Relaxed structures: Ccce AuSn4(010) on I41/amd YSi2(001)

2 cells of AuSn4(010) on 5 of YSi2(001), with [101] along [2-10]; the film is strained by −4.1% and −4.3% in the plane and +4.9% along its normal. The learned potential PET-MAD placed the film on the substrate, for up to three pairs of terminations. DFT then relaxed up to 6 Å on each side of the interface, with the rest of the substrate held and the rest of the film rigid, and the same atoms of each slab alone.

The interface (8 Au, 40 Si, 32 Sn and 20 Y atoms), relaxed in r2SCAN+rVV10:
100
Lattice="3.9527 7.9054 0 -7.9054 3.9527 0 0 0 40.32" pbc="T T F"
Si -5.926 3.947 7.338
Si -1.973 3.947 7.338
Si -5.926 7.899 7.338
Si -1.973 7.9 7.338
Si 1.979 7.9 7.338
Y -3.948 1.973 8.434
Y 0.004 1.974 8.434
Y -3.948 5.926 8.434
Y 0.004 5.926 8.434
Y -3.948 9.879 8.434
Si -5.926 3.949 9.626
Si -1.973 3.949 9.626
Si -5.926 7.902 9.626
Si -1.973 7.902 9.626
Si 1.98 7.902 9.626
Si -1.973 1.973 10.875
Si -5.926 5.926 10.875
Si -1.973 5.926 10.875
Si 1.98 5.926 10.875
Si -1.973 9.879 10.875
Y -3.953 3.951 12.066
Y 0 3.952 12.066
Y -3.953 7.904 12.066
Y 0 7.904 12.066
Y 3.953 7.904 12.066
Si -1.976 1.976 13.184
Si -5.929 5.929 13.184
Si -1.976 5.929 13.184
Si 1.976 5.929 13.184
Si -1.976 9.882 13.184
Si -3.953 1.976 14.436
Si 0 1.976 14.436
Si -3.953 5.929 14.436
Si 0 5.929 14.436
Si -3.953 9.882 14.436
Y -5.929 3.948 15.614
Y -1.972 3.95 15.598
Y -5.938 7.877 15.613
Y -1.973 7.892 15.594
Y 1.977 7.894 15.593
Si -0.002 1.94 16.781
Si -3.952 1.985 16.781
Si -3.942 5.897 16.793
Si -0.013 5.897 16.777
Si -3.959 9.825 16.779
Si -3.941 3.932 18.043
Si 0 3.915 18.017
Si -3.946 7.862 18.006
Si 0.014 7.891 17.983
Si -3.952 11.807 17.998
Y -1.955 1.953 19.052
Y -5.929 5.914 19.089
Y -1.98 5.872 19.126
Y 1.979 5.887 19.05
Y -1.979 9.816 19.083
Si -7.743 4.042 20.334
Si -0.111 7.689 20.31
Si -3.966 7.895 20.314
Si -4.097 3.729 20.389
Si 0.095 3.971 20.35
Au 1.978 7.893 21.574
Au -4.012 5.857 21.668
Sn -1.931 3.724 22.105
Sn -3.712 9.847 22.126
Sn -0.577 9.413 22.383
Sn 1.599 3.254 22.62
Sn 0.869 6.065 23.318
Sn -2.025 6.73 23.373
Sn -0.405 1.192 23.501
Sn -5.424 4.18 23.467
Sn 1.39 3.559 25.925
Sn -0.626 9.464 25.887
Sn -1.429 5.016 25.98
Sn -3.289 7.743 26.007
Sn -3.443 10.923 25.979
Sn 1.268 6.924 26.125
Sn -1.368 1.776 26.168
Sn -4.659 4.968 26.185
Au -3.056 3.29 27.769
Au -7.007 5.268 27.759
Au -1.078 7.244 27.759
Au -5.032 9.219 27.769
Sn -2.677 5.596 29.418
Sn -5.423 6.921 29.421
Sn 3.252 7.572 29.418
Sn 0.507 8.897 29.421
Sn -0.787 2.94 29.468
Sn -5.331 3.643 29.467
Sn 0.598 5.62 29.467
Sn -2.763 8.869 29.468
Sn -1.738 2.389 32.236
Sn -4.361 4.202 32.233
Sn 1.568 6.179 32.233
Sn -3.714 8.318 32.236
Sn -2.019 5.942 32.294
Sn -6.05 6.575 32.306
Sn 3.91 7.918 32.294
Sn -0.121 8.552 32.306
Au -0.084 4.283 33.016
Au -2.061 10.212 33.016

The strained slab of Ccce AuSn4(010) alone (8 Au and 32 Sn atoms), relaxed in r2SCAN+rVV10:
40
Lattice="3.9527 7.9054 0 -7.9054 3.9527 0 0 0 25.6" pbc="T T F"
Sn -3.05 3.068 7.023
Au -4.13 6.244 8.316
Sn 1.504 3.572 8.769
Sn -1.719 5.114 8.788
Sn 0.81 6.57 8.758
Sn -4.093 10.926 8.843
Sn -0.974 1.94 8.907
Sn -5.263 3.886 8.935
Sn -2.566 8.35 8.857
Au 0.044 9.251 9.028
Sn 1.266 3.498 11.748
Sn -4.691 4.838 11.732
Sn 1.19 6.761 11.748
Sn -3.346 7.512 11.703
Sn -0.716 9.414 11.718
Sn -1.448 1.511 11.799
Sn -1.421 4.834 11.752
Sn -3.398 10.766 11.756
Au -3.058 3.178 13.384
Au -7.009 5.155 13.374
Au -1.08 7.132 13.374
Au -5.035 9.107 13.384
Sn -2.679 5.484 15.033
Sn -5.425 6.809 15.036
Sn 3.25 7.46 15.033
Sn 0.504 8.785 15.036
Sn -0.789 2.828 15.083
Sn -5.334 3.531 15.082
Sn 0.595 5.508 15.082
Sn -2.766 8.757 15.083
Sn -4.363 4.09 17.848
Sn 1.566 6.067 17.848
Sn -1.74 2.277 17.851
Sn -2.022 5.83 17.909
Sn -6.053 6.463 17.921
Sn -3.717 8.206 17.851
Sn -0.123 8.44 17.921
Sn -3.998 11.759 17.909
Au -0.087 4.171 18.631
Au -2.063 10.1 18.631
